Relaxed surfaces of GeCo4Mn3 (R-3m)

Miller indices refer to the conventional cell with roughly a = 4.0 Å, c = 19.7 Å. A slab's termination, or an adsorbate's site, needn't be the most stable one. Unless it was free, the lattice is the bulk crystal's, which may come from another functional.

A (0001) slab (16 Co, 4 Ge and 12 Mn atoms, net moment 58.5 μB), relaxed in r2SCAN with the first 10 atoms held:
32
Lattice="4.0165 0 0 0 6.9567 0 0 0 27.431" pbc="T T F"
Co 0 0 12.08
Co 2.008 3.478 12.08
Mn 2.008 1.159 12.898
Mn 0 4.638 12.898
Co 0 2.319 13.715
Co 2.008 5.797 13.715
Ge 0 0 14.547
Ge 2.008 3.478 14.547
Co 2.008 1.159 15.379
Co 0 4.638 15.379
Co 0 6.952 7.331
Ge 2.008 1.25 7.975
Ge 0 4.587 8.043
Co 0 2.272 8.724
Co 2.008 5.862 8.682
Mn 2.008 3.49 9.519
Mn 0 6.943 9.701
Co 2.008 1.172 10.438
Co 0 4.625 10.436
Mn 0 2.329 11.249
Mn 2.008 5.787 11.247
Mn 0 2.317 16.206
Mn 2.008 5.797 16.197
Co 0 0 16.997
Co 2.008 3.478 17.021
Mn 0 4.63 17.806
Mn 2.008 1.171 17.856
Co 0 2.3 18.711
Co 2.008 5.829 18.654
Mn 0 6.952 19.446
Mn 2.008 3.498 19.491
Co 2.008 1.147 20.223

A (0001) slab (8 Co, 2 Ge and 6 Mn atoms, net moment 29.2 μB), relaxed in r2SCAN with the first 6 atoms held:
16
Lattice="4.0165 0 0 -2.0082 3.4784 0 0 0 26.599" pbc="T T F"
Co 0 2.319 11.248
Mn 0 0 12.066
Co 2.008 1.159 12.884
Ge 0 2.319 13.715
Co 0 0 14.547
Mn 2.008 1.159 15.365
Ge 0 0 7.248
Co 2.008 1.159 7.882
Mn 0 2.319 8.745
Co 0 0 9.621
Mn 2.008 1.159 10.423
Co 0 2.319 16.166
Mn 0 0 17.001
Co 2.008 1.159 17.928
Mn 0 2.319 18.582
Co 0 0 19.34

A (01-18) slab (24 Co, 6 Ge and 18 Mn atoms, net moment 89.9 μB), relaxed in r2SCAN:
48
Lattice="4.0165 0 0 0 11.3699 0 0 0 24.3545" pbc="T T F"
Co 2.008 1.472 7.061
Co 2.008 4.341 7.128
Co 2.008 7.034 7.112
Co 2.008 9.936 7.052
Mn 0 0.014 7.154
Mn 0 2.919 7.172
Ge 0 5.686 7.217
Mn 0 8.474 7.171
Mn 2.008 0.015 9.094
Co 0 1.448 9.131
Mn 2.008 8.54 9.117
Co 0 9.96 9.131
Ge 2.008 2.86 9.167
Co 0 4.286 9.192
Mn 2.008 5.702 9.183
Co 0 7.107 9.181
Co 2.008 9.964 11.145
Ge 0 0.009 11.164
Co 2.008 1.43 11.163
Mn 0 2.853 11.184
Co 2.008 4.282 11.179
Mn 0 5.715 11.194
Co 2.008 7.14 11.17
Mn 0 8.556 11.173
Mn 2.008 0.014 13.181
Co 0 1.43 13.185
Mn 2.008 2.856 13.161
Co 0 4.288 13.175
Mn 2.008 5.718 13.171
Co 0 7.14 13.191
Ge 2.008 8.562 13.191
Co 0 9.976 13.209
Mn 0 0.031 15.238
Co 2.008 1.463 15.174
Mn 0 2.868 15.172
Co 2.008 4.284 15.162
Ge 0 5.711 15.187
Co 2.008 7.123 15.223
Co 2.008 9.981 15.224
Mn 0 8.556 15.26
Ge 2.008 2.884 17.138
Mn 2.008 0.096 17.184
Co 0 1.537 17.242
Co 0 4.229 17.227
Mn 2.008 5.652 17.183
Mn 2.008 8.556 17.2
Co 0 7.098 17.294
Co 0 10.005 17.303

A (11-20) slab (24 Co, 6 Ge and 18 Mn atoms, net moment 90.1 μB), relaxed in r2SCAN:
48
Lattice="6.9724 0 0 -2.3137 6.5607 0 0 0 24.3212" pbc="T T F"
Co 2.283 0.806 7.069
Co 0.005 2.419 7.084
Co 4.654 4.141 7.084
Co 2.376 5.755 7.069
Ge 0 0 7.219
Mn 4.645 1.65 7.155
Mn 2.329 3.28 7.151
Mn 0.014 4.91 7.155
Mn 3.486 0 9.109
Mn 1.179 1.64 9.131
Co 3.492 2.464 9.139
Co 1.166 4.096 9.139
Mn 3.48 4.92 9.131
Co 5.804 0.826 9.157
Ge -1.157 3.28 9.155
Co -1.145 5.734 9.157
Co 2.331 0.817 11.149
Co 2.328 5.744 11.149
Ge 0 0 11.169
Mn 4.638 1.64 11.163
Co 0.013 2.46 11.153
Mn 2.329 3.28 11.157
Co 4.646 4.101 11.153
Mn 0.021 4.921 11.163
Mn 3.486 0 13.164
Co 5.802 0.82 13.168
Mn 1.178 1.64 13.158
Co 3.484 2.464 13.172
Ge -1.157 3.28 13.152
Co 1.174 4.097 13.172
Mn 3.481 4.92 13.158
Co -1.144 5.74 13.168
Ge 0 0 15.166
Co 2.323 0.816 15.182
Mn 4.637 1.64 15.19
Co 0.012 2.454 15.164
Mn 2.329 3.28 15.212
Co 4.647 4.107 15.164
Mn 0.022 4.921 15.19
Co 2.335 5.745 15.182
Ge -1.157 3.28 17.103
Mn 3.486 0 17.17
Co 5.811 0.861 17.237
Mn 1.171 1.63 17.166
Mn 3.488 4.931 17.166
Co -1.152 5.7 17.237
Co 3.533 2.475 17.252
Co 1.126 4.086 17.252

A (01-15) slab (32 Co, 8 Ge and 24 Mn atoms, net moment 121.3 μB), relaxed in r2SCAN:
64
Lattice="4.0165 0 0 0 17.5323 0 0 0 24.7165" pbc="T T F"
Mn 0 7.483 7.123
Co 2.008 5.948 7.382
Co 0 14.741 7.54
Mn 0 4.58 7.817
Mn 2.008 13.333 7.824
Co 2.008 3.149 8.092
Co 0 11.92 8.141
Ge 0 1.829 8.514
Ge 2.008 10.627 8.489
Co 2.008 0.504 8.735
Co 0 9.338 8.758
Mn 2.008 7.874 9.037
Mn 0 16.624 9.127
Co 2.008 15.267 9.316
Co 0 6.497 9.369
Mn 2.008 5.091 9.696
Mn 0 13.856 9.714
Co 0 3.697 10.074
Co 2.008 12.468 10.106
Mn 2.008 2.323 10.407
Mn 0 11.107 10.453
Co 2.008 9.706 10.747
Co 0 0.943 10.753
Ge 2.008 17.083 11.042
Ge 0 8.326 11.064
Co 2.008 6.955 11.347
Co 0 15.71 11.373
Mn 0 5.573 11.677
Mn 2.008 14.343 11.67
Co 2.008 4.189 12.007
Co 0 12.964 12.031
Mn 0 2.801 12.348
Mn 2.008 11.561 12.368
Co 2.008 1.397 12.686
Co 0 10.173 12.709
Mn 0 0.018 13.046
Mn 2.008 8.788 13.039
Co 2.008 16.184 13.343
Co 0 7.407 13.369
Ge 2.008 6.036 13.653
Ge 0 14.811 13.675
Co 0 4.656 13.97
Co 2.008 13.419 13.964
Mn 2.008 3.255 14.264
Mn 0 12.039 14.309
Co 0 1.894 14.611
Co 2.008 10.665 14.642
Mn 2.008 0.506 15.003
Mn 0 9.27 15.02
Co 2.008 7.865 15.348
Co 0 16.627 15.401
Mn 2.008 15.27 15.589
Mn 0 6.488 15.679
Co 2.008 5.024 15.959
Co 0 13.858 15.982
Ge 0 3.734 16.227
Ge 2.008 12.533 16.203
Co 2.008 2.442 16.576
Co 0 11.213 16.624
Mn 0 1.028 16.893
Mn 2.008 9.782 16.899
Co 2.008 17.153 17.176
Co 0 8.414 17.334
Mn 2.008 6.878 17.594

A (10-14) slab (16 Co, 4 Ge and 12 Mn atoms, net moment 61 μB), relaxed in r2SCAN with the first 16 atoms held:
32
Lattice="4.0165 0 0 0 8.0465 0 0 0 24.2377" pbc="T T F"
Co 0 2.016 9.982
Co 2.008 4.021 9.987
Co 0 6.03 9.989
Co 2.008 8.035 9.994
Ge 2.008 2.005 11.409
Mn 0 4.021 11.406
Mn 2.008 6.028 11.409
Mn 0 8.035 11.413
Co 0 1.993 12.836
Co 2.008 4.021 12.825
Co 0 6.026 12.83
Co 2.008 8.035 12.832
Mn 2.008 6.026 14.249
Mn 2.008 1.993 14.255
Ge 0 4.01 14.252
Mn 0 8.033 14.252
Co 2.008 0.013 7.029
Co 0 2.071 7.015
Co 2.008 3.956 6.988
Co 0 6.006 7.001
Mn 0 4.031 8.541
Ge 0 0.004 8.588
Mn 2.008 2.026 8.566
Mn 2.008 6.013 8.562
Co 0 1.998 15.737
Co 2.008 4.004 15.715
Co 0 6.015 15.674
Co 2.008 8.03 15.707
Ge 2.008 6.019 16.978
Mn 0 4.037 17.149
Mn 0 7.99 17.133
Mn 2.008 1.992 17.155

A (10-11) slab (24 Co, 6 Ge and 18 Mn atoms, net moment 94.3 μB), relaxed in r2SCAN:
48
Lattice="6.9724 0 0 2.3137 7.6925 0 0 0 24.5566" pbc="T T F"
Ge 2.445 7.659 7.261
Co 4.852 0.646 7.545
Co 6.345 4.365 7.556
Mn 2.361 1.365 7.913
Mn 3.54 5.254 7.893
Co 6.953 2.17 8.331
Co 8.107 5.88 8.313
Mn 4.63 2.805 8.79
Mn 5.844 6.624 8.811
Co 2.234 3.535 9.152
Co 3.517 7.328 9.288
Mn 5.811 0.352 9.703
Mn 6.955 4.198 9.797
Co 3.482 1.048 10.088
Co 4.634 4.896 10.085
Ge 1.159 1.748 10.576
Ge 2.317 5.6 10.579
Co 5.791 2.437 10.975
Co 6.976 6.304 11
Mn 3.48 3.142 11.383
Mn 4.665 6.99 11.42
Co 6.972 0.001 11.847
Co 1.158 3.846 11.866
Mn 4.643 0.701 12.278
Mn 5.8 4.547 12.278
Co 2.314 1.4 12.71
Co 3.469 5.248 12.691
Mn 6.934 2.104 13.136
Mn 8.12 5.951 13.173
Co 4.623 2.79 13.556
Co 5.809 6.657 13.581
Ge 2.31 3.494 13.978
Ge 3.468 7.346 13.981
Co 5.804 0.353 14.469
Co 6.965 4.197 14.471
Mn 4.644 4.895 14.76
Mn 3.476 1.049 14.853
Co 1.11 1.766 15.268
Co 2.394 5.559 15.405
Mn 5.756 2.47 15.746
Mn 6.97 6.289 15.766
Co 3.493 3.214 16.243
Co 4.647 6.924 16.225
Mn 6.925 0.036 16.644
Mn 8.06 3.84 16.664
Co 4.435 0.755 17.012
Co 5.255 4.728 17.001
Ge 2.182 1.435 17.296

A (10-17) slab (20 Co, 5 Ge and 15 Mn atoms, net moment 77.4 μB), relaxed in r2SCAN with the first 16 atoms held:
40
Lattice="4.0165 0 0 -2.0082 10.4456 0 0 0 25.4896" pbc="T T F"
Mn 2.008 0.398 10.695
Co 0 4.663 10.956
Mn 2.008 8.912 11.238
Co 2.008 2.715 11.519
Mn 0 6.98 11.781
Co 0 0.784 12.06
Ge 2.008 5.04 12.333
Co 0 9.296 12.605
Mn 0 3.101 12.884
Co 2.008 7.366 13.146
Mn 2.008 1.169 13.427
Co 0 5.417 13.709
Mn 2.008 9.682 13.97
Co 2.008 3.487 14.25
Ge 0 7.743 14.522
Co 0 1.553 14.795
Co 0 7.429 7.125
Co 2.008 5.724 7.626
Ge 0 9.936 7.954
Co 0 3.905 8.1
Mn 2.008 8.15 8.476
Co 2.008 1.906 8.564
Mn 0 6.163 9.08
Co 0 0.128 9.198
Mn 2.008 4.265 9.598
Co 0 8.508 9.866
Ge 0 2.361 10.168
Co 2.008 6.585 10.422
Mn 2.008 5.804 15.1
Co 0 10.063 15.343
Mn 0 3.875 15.663
Co 2.008 8.161 15.945
Mn 2.008 1.931 16.157
Co 0 6.233 16.485
Ge 0 0.019 16.645
Co 2.008 4.202 17.062
Mn 0 8.569 17.318
Co 0 2.344 17.543
Mn 2.008 6.586 17.846
Mn 0 4.709 18.383

A (01-12) slab (16 Co, 4 Ge and 12 Mn atoms, net moment 59.1 μB), relaxed in r2SCAN with the first 10 atoms held:
32
Lattice="4.0165 0 0 0 6.9724 0 0 0 27.3975" pbc="T T F"
Co 0 2.332 12.059
Co 2.008 5.829 12.063
Mn 2.008 1.173 12.88
Ge 0 4.659 12.88
Co 0 0.013 13.701
Co 2.008 3.488 13.697
Mn 0 2.332 14.518
Mn 2.008 5.829 14.522
Co 2.008 1.175 15.34
Co 0 4.672 15.344
Co 0 2.32 7.177
Mn 0 4.656 7.93
Mn 2.008 1.17 7.983
Co 2.008 3.493 8.72
Co 0 0.015 8.807
Mn 0 2.334 9.566
Ge 2.008 5.805 9.626
Co 2.008 1.158 10.429
Co 0 4.66 10.397
Mn 2.008 3.485 11.221
Mn 0 0.017 11.253
Ge 2.008 3.507 16.14
Mn 0 0.01 16.185
Co 0 2.357 16.962
Co 2.008 5.811 17.02
Mn 2.008 1.145 17.715
Mn 0 4.711 17.885
Co 2.008 3.427 18.604
Co 0 0.146 18.761
Ge 0 2.559 19.434
Mn 2.008 5.746 19.532
Co 2.008 1.294 20.052

A (1 0 -1 10) slab (24 Co, 6 Ge and 18 Mn atoms, net moment 93.5 μB), relaxed in r2SCAN with the first 20 atoms held:
48
Lattice="4.0165 0 0 0 13.3293 0 0 0 24.998" pbc="T T F"
Co 0 1.236 10.572
Co 2.008 7.906 10.562
Mn 0 3.657 11.004
Mn 2.008 10.327 10.994
Co 0 6.077 11.437
Co 2.008 12.748 11.427
Mn 2.008 1.84 11.857
Ge 0 8.505 11.857
Co 2.008 4.262 12.288
Co 0 10.932 12.278
Mn 0 0.023 12.71
Mn 2.008 6.682 12.72
Co 0 2.444 13.143
Co 2.008 9.103 13.153
Mn 0 4.866 13.573
Ge 2.008 11.53 13.573
Co 2.008 0.629 13.993
Co 0 7.287 14.004
Mn 2.008 3.049 14.426
Mn 0 9.708 14.436
Co 0 7.725 7.121
Mn 0 10.7 7.481
Co 2.008 6.484 8.026
Co 0 13.245 7.999
Mn 2.008 8.971 8.344
Ge 0 2.362 8.475
Co 0 4.847 8.597
Co 2.008 11.578 8.715
Mn 2.008 0.667 9.286
Mn 0 7.248 9.373
Co 2.008 3.172 9.569
Co 0 9.67 9.667
Mn 0 12.11 10.094
Ge 2.008 5.484 10.227
Co 2.008 5.474 14.838
Co 0 12.155 14.885
Ge 0 1.211 15.295
Mn 2.008 7.903 15.325
Co 2.008 10.351 15.736
Co 0 3.553 15.818
Mn 0 6.06 16.147
Mn 2.008 12.777 16.173
Co 2.008 1.977 16.539
Co 0 8.457 16.644
Ge 2.008 4.357 16.911
Mn 0 10.935 17.023
Co 2.008 6.731 17.434
Mn 2.008 9.197 17.868

A (11-23) slab (48 Co, 12 Ge and 36 Mn atoms, net moment 182.2 μB), relaxed in r2SCAN:
96
Lattice="6.9567 0 0 -2.3189 13.7507 0 0 0 25.8039" pbc="T T F"
Ge 6.881 0.039 7.264
Co -0.106 13.129 7.435
Co 0.768 6.305 7.481
Mn 3.388 5.402 7.611
Mn 2.304 12.27 7.605
Co 5.778 4.72 7.849
Co 4.621 11.461 7.789
Mn 1.109 3.778 8.048
Mn -0.002 10.63 8.05
Co 3.444 2.944 8.276
Co 2.324 9.792 8.255
Mn 5.804 2.198 8.508
Mn 4.664 9.033 8.543
Co 1.21 1.379 8.756
Co 0.04 8.15 8.772
Ge 3.456 0.609 9.129
Ge 2.358 7.479 9.104
Co 4.673 6.683 9.26
Co 3.442 13.58 9.332
Mn -0.026 5.859 9.648
Mn -1.18 12.753 9.55
Co 2.301 5.124 9.762
Co 1.153 11.992 9.754
Mn 4.63 4.32 9.971
Mn 3.476 11.187 9.966
Co -0.002 3.515 10.239
Co -1.152 10.403 10.224
Mn 2.327 2.768 10.474
Mn 1.172 9.628 10.452
Co 4.65 1.975 10.722
Co 3.497 8.85 10.728
Ge 0.007 1.177 10.997
Ge -1.147 8.05 10.995
Co 2.303 0.389 11.24
Co 1.17 7.267 11.239
Mn 3.48 6.473 11.46
Mn 2.302 13.346 11.485
Co 5.78 5.685 11.731
Co 4.625 12.565 11.704
Mn 1.168 4.899 11.942
Mn 0.002 11.778 11.936
Co 3.483 4.122 12.174
Co 2.329 10.996 12.159
Mn 5.795 3.336 12.41
Mn 4.648 10.222 12.404
Co 0.011 9.431 12.644
Co 1.162 2.552 12.66
Ge 3.473 1.757 12.9
Ge 2.324 8.637 12.904
Co 4.636 7.843 13.144
Co 5.787 0.964 13.16
Mn 1.149 0.172 13.4
Mn 0.002 7.059 13.394
Co 2.315 6.273 13.63
Co 1.15 13.15 13.645
Mn 4.63 5.496 13.861
Mn 3.477 12.368 13.868
Co 0.017 4.71 14.073
Co -1.147 11.58 14.1
Mn 2.317 3.922 14.344
Mn 1.176 10.8 14.319
Co 4.628 3.128 14.565
Co 3.495 10.006 14.564
Ge -0.013 2.344 14.808
Ge -1.167 9.218 14.807
Co 2.3 1.545 15.076
Co 1.147 8.42 15.082
Mn 3.47 7.627 15.33
Mn 4.625 0.767 15.352
Co -1.158 6.88 15.565
Co 4.631 13.743 15.58
Mn 1.168 6.075 15.833
Mn 0.003 12.959 15.838
Co 3.496 5.271 16.042
Co 2.325 12.153 16.05
Mn 5.824 4.536 16.156
Mn 4.659 11.392 16.254
Co 1.124 3.712 16.544
Co 0.037 10.565 16.472
Ge 3.439 2.916 16.7
Ge 2.342 9.786 16.675
Co 5.758 2.245 17.031
Co 4.587 9.016 17.048
Mn 1.133 1.362 17.261
Mn -0.007 8.197 17.296
Co 3.473 0.603 17.549
Co 2.353 7.451 17.528
Mn 4.689 6.617 17.756
Mn 3.48 13.516 17.754
Co 0.019 5.675 17.955
Co -1.142 12.684 18.015
Mn 2.409 4.993 18.193
Mn 1.175 11.875 18.199
Co 5.029 4.09 18.323
Co 3.584 11.017 18.369
Ge -1.084 10.356 18.54

A (1 0 -1 16) slab (36 Co, 9 Ge and 27 Mn atoms, net moment 137.8 μB), relaxed in r2SCAN with the first 32 atoms held:
72
Lattice="4.0165 0 0 0 19.6822 0 0 0 24.7386" pbc="T T F"
Co 2.008 0.826 10.636
Ge 2.008 3.29 10.626
Co 2.008 5.753 10.617
Mn 2.008 8.212 10.621
Co 2.008 10.671 10.625
Mn 2.008 13.131 10.626
Co 2.008 15.59 10.628
Mn 2.008 18.049 10.632
Mn 0 1.646 11.794
Co 0 4.104 11.798
Ge 0 6.568 11.788
Co 0 9.032 11.779
Mn 0 11.491 11.783
Co 0 13.949 11.787
Mn 0 16.409 11.788
Co 0 18.869 11.79
Co 2.008 12.31 12.941
Mn 2.008 14.769 12.945
Co 2.008 17.228 12.949
Mn 2.008 0.006 12.95
Co 2.008 2.465 12.952
Mn 2.008 4.924 12.956
Co 2.008 7.383 12.96
Ge 2.008 9.847 12.95
Co 0 0.824 14.111
Mn 0 3.284 14.112
Co 0 5.744 14.114
Mn 0 8.203 14.118
Co 0 10.662 14.122
Ge 0 13.125 14.112
Co 0 15.589 14.103
Mn 0 18.048 14.107
Mn 0 3.173 7.1
Mn 0 8.157 7.137
Co 0 5.618 7.172
Co 0 10.618 7.26
Co 2.008 4.103 8.214
Co 2.008 9.053 8.246
Mn 2.008 1.616 8.301
Mn 2.008 6.553 8.31
Co 2.008 13.915 8.302
Mn 2.008 11.455 8.377
Ge 2.008 16.343 8.404
Co 2.008 18.746 8.362
Co 0 17.316 9.344
Co 0 2.437 9.429
Mn 0 4.904 9.433
Co 0 12.353 9.372
Ge 0 0.022 9.466
Co 0 7.376 9.465
Mn 0 9.842 9.456
Mn 0 14.791 9.451
Co 2.008 4.11 15.247
Mn 2.008 11.476 15.157
Mn 2.008 1.625 15.321
Mn 2.008 6.6 15.314
Co 2.008 9.062 15.305
Ge 2.008 16.364 15.297
Co 2.008 13.871 15.422
Co 2.008 18.773 15.387
Ge 0 0.064 16.352
Mn 0 4.942 16.422
Co 0 17.368 16.363
Co 0 7.379 16.541
Mn 0 9.927 16.495
Co 0 12.365 16.491
Mn 0 14.872 16.488
Co 0 2.469 16.563
Co 2.008 11.423 17.438
Ge 2.008 3.393 17.49
Co 2.008 5.827 17.587
Mn 2.008 8.363 17.637

A (11-26) slab (24 Co, 6 Ge and 18 Mn atoms, net moment 94 μB), relaxed in r2SCAN with the first 18 atoms held:
48
Lattice="6.9567 0 0 2.3189 7.7051 0 0 0 24.5568" pbc="T T F"
Co 5.797 0.365 10.562
Co 6.957 4.228 10.568
Mn 3.478 1.063 10.988
Mn 4.638 4.926 10.994
Co 1.159 1.761 11.414
Co 2.319 5.624 11.42
Ge 5.797 2.471 11.848
Mn 6.957 6.324 11.848
Co 3.478 3.181 12.281
Co 4.638 7.024 12.275
Mn 6.957 0.016 12.702
Mn 8.116 3.879 12.708
Co 4.638 0.714 13.128
Co 5.797 4.577 13.134
Ge 2.319 1.424 13.562
Mn 3.478 5.277 13.562
Co 6.957 2.134 13.995
Co 8.116 5.977 13.989
Co 7.428 6.166 7.191
Mn 3.535 3.129 7.518
Mn 4.789 6.906 7.503
Co 1.213 3.951 8.007
Co 2.384 7.573 7.958
Mn 4.657 0.702 8.388
Ge 5.794 4.508 8.435
Co 2.243 1.4 8.708
Co 3.457 5.262 8.773
Mn 6.94 2.133 9.25
Mn 8.157 5.977 9.38
Co 4.624 2.804 9.684
Co 5.824 6.647 9.687
Mn 3.496 7.371 10.103
Ge 2.327 3.5 10.153
Mn 4.624 2.839 14.449
Mn 5.783 6.681 14.397
Co 3.453 7.392 14.837
Co 2.307 3.53 14.916
Mn 6.952 4.239 15.201
Ge 5.78 0.393 15.262
Co 3.541 1.044 15.832
Co 4.717 4.946 15.85
Mn 1.139 1.759 16.187
Mn 2.297 5.681 16.193
Co 5.773 2.571 16.561
Co 6.794 6.266 16.557
Ge 4.531 7.092 16.897
Mn 3.391 3.198 17.08
Co 7.6 4.052 17.416

A (12-38) slab (36 Co, 9 Ge and 27 Mn atoms, net moment 135.6 μB), relaxed in r2SCAN:
72
Lattice="8.0465 0 0 4.0368 9.8411 0 0 0 23.5703" pbc="T T F"
Mn 8.079 1.518 7.143
Mn 4.005 1.597 7.134
Co 4.039 4.054 7.14
Mn 8.067 6.503 7.125
Co 8.054 3.98 7.154
Co 3.98 8.864 7.24
Co 8.109 8.952 7.182
Ge 4.027 6.458 7.273
Co 2.029 2.503 8.233
Co 6.041 2.478 8.237
Co 6.025 7.423 8.196
Co 10.093 7.444 8.232
Mn 2.014 0.002 8.288
Ge 6.041 0.027 8.329
Mn 2.03 4.932 8.305
Mn 6.041 4.913 8.31
Mn 8.057 3.275 9.428
Co 8.064 5.746 9.433
Mn 8.052 8.196 9.445
Co 4.026 0.817 9.455
Co 8.06 0.806 9.471
Ge 4.037 3.263 9.484
Co 4.04 5.73 9.518
Mn 4.058 8.19 9.505
Mn 6.054 1.648 10.613
Mn 2.019 1.651 10.594
Co 2.028 4.107 10.61
Co 6.048 4.102 10.621
Mn 6.061 6.572 10.614
Ge 10.069 6.577 10.628
Co 6.059 9.029 10.624
Co 10.085 9.021 10.641
Mn 0.014 0.006 11.785
Ge 4.037 0.006 11.785
Co 4.047 2.463 11.792
Co 8.063 2.472 11.76
Mn 4.049 4.922 11.819
Mn 8.062 4.93 11.751
Co 4.048 7.38 11.81
Co 8.064 7.389 11.778
Co 2.026 0.831 12.929
Co 6.051 0.823 12.947
Ge 2.042 3.275 12.943
Co 6.062 5.75 12.949
Mn 6.049 3.28 12.956
Co 10.083 5.745 12.96
Mn 6.056 8.204 12.957
Mn 10.091 8.202 12.976
Mn 4.059 1.656 14.126
Mn 8.053 1.662 14.065
Co 4.046 4.106 14.138
Co 8.07 4.122 14.052
Mn 4.053 6.577 14.142
Ge 8.073 6.589 14.086
Co 4.051 9.046 14.1
Co 8.084 9.035 14.116
Ge 6.07 9.825 15.241
Mn 6.06 0.009 15.282
Co 2.018 2.408 15.338
Mn 2.034 4.92 15.266
Mn 6.069 4.939 15.26
Co 10.081 7.349 15.337
Co 6.07 7.374 15.333
Co 6.086 2.429 15.374
Co 8.131 0.988 16.33
Ge 8.084 3.395 16.298
Co 4.002 0.9 16.388
Mn 4.043 3.349 16.446
Co 8.071 5.798 16.43
Co 4.056 5.872 16.416
Mn 4.031 8.334 16.427
Mn 8.106 8.255 16.436

A (10-10) slab (36 Co, 9 Ge and 27 Mn atoms, net moment 135.8 μB), relaxed in r2SCAN:
72
Lattice="4.0165 0 0 0 19.7265 0 0 0 23.5556" pbc="T T F"
Mn 0 9.936 7.078
Mn 0 14.912 7.106
Co 0 17.443 7.146
Co 0 2.502 7.154
Mn 0 4.975 7.157
Co 0 7.478 7.225
Co 0 12.458 7.175
Ge 0 0.107 7.286
Co 2.008 8.949 8.186
Co 2.008 13.93 8.208
Co 2.008 18.87 8.208
Mn 2.008 1.659 8.317
Co 2.008 4.091 8.255
Ge 2.008 6.542 8.305
Mn 2.008 11.479 8.283
Mn 2.008 16.442 8.291
Mn 0 3.289 9.447
Co 0 10.673 9.415
Co 0 15.631 9.445
Co 0 0.839 9.525
Co 0 5.746 9.464
Mn 0 8.239 9.465
Ge 0 13.172 9.477
Mn 0 18.079 9.454
Co 2.008 2.464 10.638
Mn 2.008 4.914 10.614
Co 2.008 7.397 10.623
Mn 2.008 9.847 10.584
Co 2.008 12.313 10.588
Mn 2.008 14.797 10.588
Co 2.008 17.265 10.622
Ge 2.008 19.714 10.644
Mn 0 11.485 11.735
Mn 0 1.666 11.82
Co 0 4.108 11.777
Ge 0 6.575 11.778
Co 0 9.043 11.778
Co 0 13.979 11.767
Mn 0 16.439 11.778
Co 0 18.899 11.789
Co 2.008 5.754 12.932
Mn 2.008 8.237 12.942
Co 2.008 10.687 12.918
Ge 2.008 13.163 12.911
Co 2.008 15.612 12.934
Co 2.008 0.838 12.967
Mn 2.008 3.304 12.972
Mn 2.008 18.081 12.967
Co 0 12.312 14.03
Co 0 2.478 14.141
Mn 0 4.912 14.091
Co 0 7.405 14.092
Mn 0 9.862 14.108
Mn 0 14.798 14.102
Co 0 17.246 14.11
Ge 0 19.706 14.078
Mn 2.008 11.492 15.238
Mn 2.008 1.672 15.273
Ge 2.008 6.609 15.25
Co 2.008 9.06 15.3
Co 2.008 14.008 15.347
Mn 2.008 16.436 15.264
Co 2.008 18.948 15.347
Co 2.008 4.202 15.369
Co 0 5.673 16.331
Ge 0 13.044 16.269
Co 0 0.693 16.381
Mn 0 8.176 16.398
Co 0 10.649 16.402
Co 0 15.435 16.41
Mn 0 17.966 16.449
Mn 0 3.215 16.478
